Relaxed structures: P63/m PrBr3(10-10) on F-43m GaAs(110)

4 cells of PrBr3(10-10) on 6 of GaAs(110), with [1-210] along [1-10]; the film is strained by +0.7% and −4.6% in the plane and +3.0% along its normal. The learned potential PET-MAD placed the film on the substrate, for up to three pairs of terminations. DFT then relaxed up to 6 Å on each side of the interface, with the rest of the substrate held and the rest of the film rigid, and the same atoms of each slab alone.

The interface (72 As, 72 Br, 72 Ga and 24 Pr atoms), relaxed in r2SCAN+rVV10:
240
Lattice="7.9899 0 0 0 16.9491 0 0 0 60.48" pbc="T T F"
As 3.987 1.229 7.876
As 7.982 1.229 7.876
As 3.987 6.878 7.876
As 7.982 6.878 7.876
As 3.987 12.528 7.876
As 7.982 12.528 7.876
Ga 1.99 2.421 8.545
Ga 5.985 2.421 8.545
Ga 1.99 8.071 8.545
Ga 5.985 8.071 8.545
Ga 1.99 13.72 8.545
Ga 5.985 13.72 8.545
Ga 3.994 0.015 10.03
Ga 7.989 0.015 10.03
Ga 3.994 5.665 10.03
Ga 7.989 5.665 10.03
Ga 3.994 11.314 10.03
Ga 7.989 11.314 10.03
As 1.995 4.246 10.13
As 5.99 4.246 10.13
As 1.995 9.896 10.13
As 5.99 9.896 10.13
As 1.995 15.546 10.13
As 5.99 15.546 10.13
As 3.994 1.387 12.096
As 7.989 1.387 12.096
Ga 1.997 2.811 12.127
Ga 5.992 2.811 12.127
As 3.994 7.037 12.096
As 7.989 7.037 12.096
Ga 1.997 8.46 12.127
Ga 5.992 8.46 12.127
As 3.994 12.687 12.096
As 7.989 12.687 12.096
Ga 1.997 14.11 12.127
Ga 5.992 14.11 12.127
Ga 0 0 14.109
Ga 3.995 0 14.109
As 1.998 4.237 14.109
As 5.992 4.237 14.109
Ga 0 5.65 14.109
Ga 3.995 5.65 14.109
As 1.998 9.887 14.109
As 5.992 9.887 14.109
Ga 0 11.299 14.109
Ga 3.995 11.299 14.109
As 1.998 15.537 14.109
As 5.992 15.537 14.109
As 0 1.412 16.106
As 3.995 1.412 16.106
Ga 1.998 2.825 16.106
Ga 5.992 2.825 16.106
As 0 7.062 16.106
As 3.995 7.062 16.106
Ga 1.998 8.475 16.106
Ga 5.992 8.475 16.106
As 0 12.712 16.106
As 3.995 12.712 16.106
Ga 1.998 14.124 16.106
Ga 5.992 14.124 16.106
Ga 0 0 18.104
Ga 3.995 0 18.104
As 1.998 4.237 18.104
As 5.992 4.237 18.104
Ga 0 5.65 18.104
Ga 3.995 5.65 18.104
As 1.998 9.887 18.104
As 5.992 9.887 18.104
Ga 0 11.299 18.104
Ga 3.995 11.299 18.104
As 1.998 15.537 18.104
As 5.992 15.537 18.104
As 0 1.412 20.101
As 3.995 1.412 20.101
Ga 1.998 2.825 20.101
Ga 5.992 2.825 20.101
As 0 7.062 20.101
As 3.995 7.062 20.101
Ga 1.998 8.475 20.101
Ga 5.992 8.475 20.101
As 0 12.712 20.101
As 3.995 12.712 20.101
Ga 1.998 14.124 20.101
Ga 5.992 14.124 20.101
Ga 0 0 22.099
Ga 3.995 0 22.099
As 1.998 4.237 22.099
As 5.992 4.237 22.099
Ga 0 5.65 22.099
Ga 3.995 5.65 22.099
As 1.998 9.887 22.099
As 5.992 9.887 22.099
Ga 0 11.299 22.099
Ga 3.995 11.299 22.099
As 1.998 15.537 22.099
As 5.992 15.537 22.099
As 0 1.412 24.096
As 3.995 1.412 24.096
Ga 1.998 2.825 24.096
Ga 5.992 2.825 24.096
As 0 7.062 24.096
As 3.995 7.062 24.096
Ga 1.998 8.475 24.096
Ga 5.992 8.475 24.096
As 0 12.712 24.096
As 3.995 12.712 24.096
Ga 1.998 14.124 24.096
Ga 5.992 14.124 24.096
Ga 7.989 5.602 26.049
As 2.01 4.219 26.1
As 5.985 4.204 26.139
Ga 4 5.635 26.065
As 2.002 9.884 26.091
As 5.993 9.87 26.115
Ga 0.001 11.288 26.076
Ga 4.001 11.306 26.103
As 2 15.506 26.125
As 5.987 15.512 26.109
Ga 3.992 16.945 26.087
Ga 7.987 16.935 26.075
As 0.008 1.48 28.041
As 0.013 7.048 28.018
As 3.98 7.084 28.031
As 3.975 1.433 28.093
Ga 6.012 8.442 28.133
Ga 1.979 8.493 28.113
As 0.007 12.701 28.091
As 4.009 12.694 28.145
Ga 5.97 2.83 28.22
Ga 1.998 2.888 28.174
Ga 2.009 14.133 28.196
Ga 6.007 14.134 28.161
Ga 0.049 16.595 29.567
Ga 0.038 5.342 29.707
Ga 0.016 10.864 29.661
Ga 4.019 16.596 29.724
Ga 3.938 5.408 29.759
Ga 3.989 10.847 29.754
As 6.08 15.404 30.247
As 1.979 4.074 30.325
As 5.985 4.194 30.305
As 1.962 9.611 30.285
As 6.029 9.616 30.282
As 1.982 15.391 30.306
Br 3.823 6.726 32.088
Br 4.105 1.706 32.178
Br 4.051 11.167 32.581
Br 4.122 14.875 32.852
Br 7.265 6.478 33.219
Pr 5.166 4.277 33.473
Br 7.374 2.204 33.603
Pr 5.324 8.694 33.83
Br 7.448 10.847 33.757
Br 7.495 14.972 33.96
Pr 5.337 0.115 34.35
Br 2.143 4.36 34.318
Br 2.19 8.655 34.456
Pr 5.37 12.909 34.539
Br 2.195 0.152 34.649
Br 2.191 12.874 34.758
Br 4.602 6.42 35.737
Br 4.561 2.487 35.97
Br 4.579 10.554 36.177
Pr 1.458 2.326 36.525
Pr 1.577 6.485 36.479
Br 4.587 15.042 36.454
Br 7.413 4.476 36.572
Br 7.348 8.487 36.553
Pr 1.415 10.695 36.582
Pr 1.376 15.008 36.639
Br 7.275 0.272 36.806
Br 7.267 12.812 36.914
Br 2.727 0.151 38.296
Br 2.727 4.388 38.296
Br 2.727 8.626 38.296
Br 2.727 12.863 38.296
Br 0.111 2.288 39.508
Br 0.111 6.526 39.508
Br 0.111 10.763 39.508
Br 0.111 15 39.508
Br 3.551 2.273 41.008
Br 3.551 6.51 41.008
Br 3.551 10.748 41.008
Br 3.551 14.985 41.008
Pr 1.413 0.159 41.242
Pr 1.413 4.396 41.242
Pr 1.413 8.633 41.242
Pr 1.413 12.871 41.242
Br 6.25 0.159 41.636
Br 6.25 4.396 41.636
Br 6.25 8.634 41.636
Br 6.25 12.871 41.636
Br 0.584 2.278 43.245
Br 0.584 6.515 43.245
Br 0.584 10.752 43.245
Br 0.584 14.99 43.245
Pr 5.419 2.276 43.639
Pr 5.419 6.514 43.639
Pr 5.419 10.751 43.639
Pr 5.419 14.988 43.639
Br 3.281 0.167 43.873
Br 3.281 4.404 43.873
Br 3.281 8.641 43.873
Br 3.281 12.879 43.873
Br 6.722 0.151 45.373
Br 6.722 4.388 45.373
Br 6.722 8.626 45.373
Br 6.722 12.863 45.373
Br 4.106 2.288 46.584
Br 4.106 6.526 46.584
Br 4.106 10.763 46.584
Br 4.106 15 46.584
Br 7.495 2.28 48.129
Br 7.495 6.517 48.129
Br 7.495 10.755 48.129
Br 7.495 14.992 48.129
Pr 5.365 0.165 48.358
Pr 5.365 4.403 48.358
Pr 5.365 8.64 48.358
Pr 5.365 12.877 48.358
Br 2.228 0.164 48.684
Br 2.228 4.402 48.684
Br 2.228 8.639 48.684
Br 2.228 12.876 48.684
Br 4.536 2.283 50.382
Br 4.536 6.521 50.382
Br 4.536 10.758 50.382
Br 4.536 14.995 50.382
Pr 1.436 2.284 50.722
Pr 1.436 6.522 50.722
Pr 1.436 10.759 50.722
Pr 1.436 14.996 50.722
Br 7.253 0.164 51.054
Br 7.253 4.402 51.054
Br 7.253 8.639 51.054
Br 7.253 12.876 51.054
Br 2.42 0.166 52.579
Br 2.42 4.403 52.579
Br 2.42 8.64 52.579
Br 2.42 12.877 52.579

The strained slab of P63/m PrBr3(10-10) alone (72 Br and 24 Pr atoms), relaxed in r2SCAN+rVV10:
96
Lattice="7.9899 0 0 0 16.9491 0 0 0 33.6" pbc="T T F"
Br 4.457 2.251 6.757
Br 4.457 6.488 6.757
Br 4.457 10.726 6.757
Br 4.457 14.963 6.757
Br 7.58 2.25 8.248
Br 7.58 6.487 8.248
Br 7.58 10.724 8.248
Br 7.58 14.961 8.248
Pr 5.426 0.131 8.598
Pr 5.426 4.369 8.598
Pr 5.426 8.606 8.598
Pr 5.426 12.843 8.598
Br 2.34 0.134 8.894
Br 2.34 4.371 8.894
Br 2.34 8.608 8.894
Br 2.34 12.846 8.894
Br 4.64 2.25 10.608
Br 4.64 6.487 10.608
Br 4.64 10.724 10.608
Br 4.64 14.961 10.608
Pr 1.511 2.252 10.902
Pr 1.511 6.489 10.902
Pr 1.511 10.726 10.902
Pr 1.511 14.964 10.902
Br 7.386 0.135 11.133
Br 7.386 4.372 11.133
Br 7.386 8.609 11.133
Br 7.386 12.847 11.133
Br 2.761 0.129 12.661
Br 2.761 4.366 12.661
Br 2.761 8.604 12.661
Br 2.761 12.841 12.661
Br 0.145 2.267 13.873
Br 0.145 6.504 13.873
Br 0.145 10.741 13.873
Br 0.145 14.978 13.873
Br 3.586 2.251 15.372
Br 3.586 6.488 15.372
Br 3.586 10.726 15.372
Br 3.586 14.963 15.372
Pr 1.448 0.137 15.607
Pr 1.448 4.374 15.607
Pr 1.448 8.612 15.607
Pr 1.448 12.849 15.607
Br 6.284 0.137 16
Br 6.284 4.374 16
Br 6.284 8.612 16
Br 6.284 12.849 16
Br 0.619 2.256 17.609
Br 0.619 6.493 17.609
Br 0.619 10.73 17.609
Br 0.619 14.968 17.609
Pr 5.453 2.255 18.003
Pr 5.453 6.492 18.003
Pr 5.453 10.729 18.003
Pr 5.453 14.966 18.003
Br 3.316 0.145 18.237
Br 3.316 4.382 18.237
Br 3.316 8.619 18.237
Br 3.316 12.857 18.237
Br 6.756 0.129 19.737
Br 6.756 4.366 19.737
Br 6.756 8.604 19.737
Br 6.756 12.841 19.737
Br 4.14 2.267 20.949
Br 4.14 6.504 20.949
Br 4.14 10.741 20.949
Br 4.14 14.978 20.949
Br 7.529 2.258 22.494
Br 7.529 6.495 22.494
Br 7.529 10.733 22.494
Br 7.529 14.97 22.494
Pr 5.4 0.143 22.722
Pr 5.4 4.381 22.722
Pr 5.4 8.618 22.722
Pr 5.4 12.855 22.722
Br 2.262 0.142 23.048
Br 2.262 4.38 23.048
Br 2.262 8.617 23.048
Br 2.262 12.854 23.048
Br 4.57 2.261 24.747
Br 4.57 6.499 24.747
Br 4.57 10.736 24.747
Br 4.57 14.973 24.747
Pr 1.471 2.263 25.086
Pr 1.471 6.5 25.086
Pr 1.471 10.737 25.086
Pr 1.471 14.974 25.086
Br 7.287 0.142 25.418
Br 7.287 4.38 25.418
Br 7.287 8.617 25.418
Br 7.287 12.854 25.418
Br 2.454 0.144 26.944
Br 2.454 4.381 26.944
Br 2.454 8.618 26.944
Br 2.454 12.855 26.944
